Relaxed surfaces of Rh2SnAs (P21/c)

Miller indices refer to the conventional cell with roughly a = 7.4 Å, b = 6.4 Å, c = 5.7 Å, beta = 90.2°. A slab's termination, or an adsorbate's site, needn't be the most stable one. Unless it was free, the lattice is the bulk crystal's, which may come from another functional.

A (010) slab with H added as an adsorbate (As8HRh16Sn8), relaxed in RPBE with the first 23 atoms held:
33
Lattice="5.7674 0 0 0.0199 7.4996 0 0 0 26.5404" pbc="T T F"
As 1.769 6.597 5.869
Sn 1.732 2.846 6.268
Rh 0.135 5.061 6.985
Rh 0.15 0.604 7.071
Rh 2.932 0.616 7.443
Rh 2.957 5.065 7.367
Sn 4.543 2.841 7.853
As 4.624 6.543 8.386
As 1.264 0.884 9.204
Sn 1.236 4.621 9.395
Rh 2.9 2.557 10.083
Rh 2.89 6.696 10.195
Rh 5.741 2.463 10.518
Rh 5.765 6.782 10.683
Sn 4.194 4.595 11.42
As 4.026 0.946 11.579
As 1.761 6.554 12.461
Sn 1.593 2.905 12.621
Rh 0.022 0.717 13.357
Rh 0.046 5.037 13.523
Rh 2.897 0.804 13.845
Rh 2.887 4.943 13.957
Sn 4.551 2.878 14.645
As 4.538 6.618 14.853
As 1.167 0.941 15.647
Sn 1.226 4.688 16.131
Rh 2.871 6.858 16.607
Rh 2.81 2.45 16.735
Rh 5.656 6.908 16.996
Rh 5.686 2.437 17.134
Sn 4.112 4.662 17.832
H 1.517 2.578 17.927
As 4.032 0.874 18.213
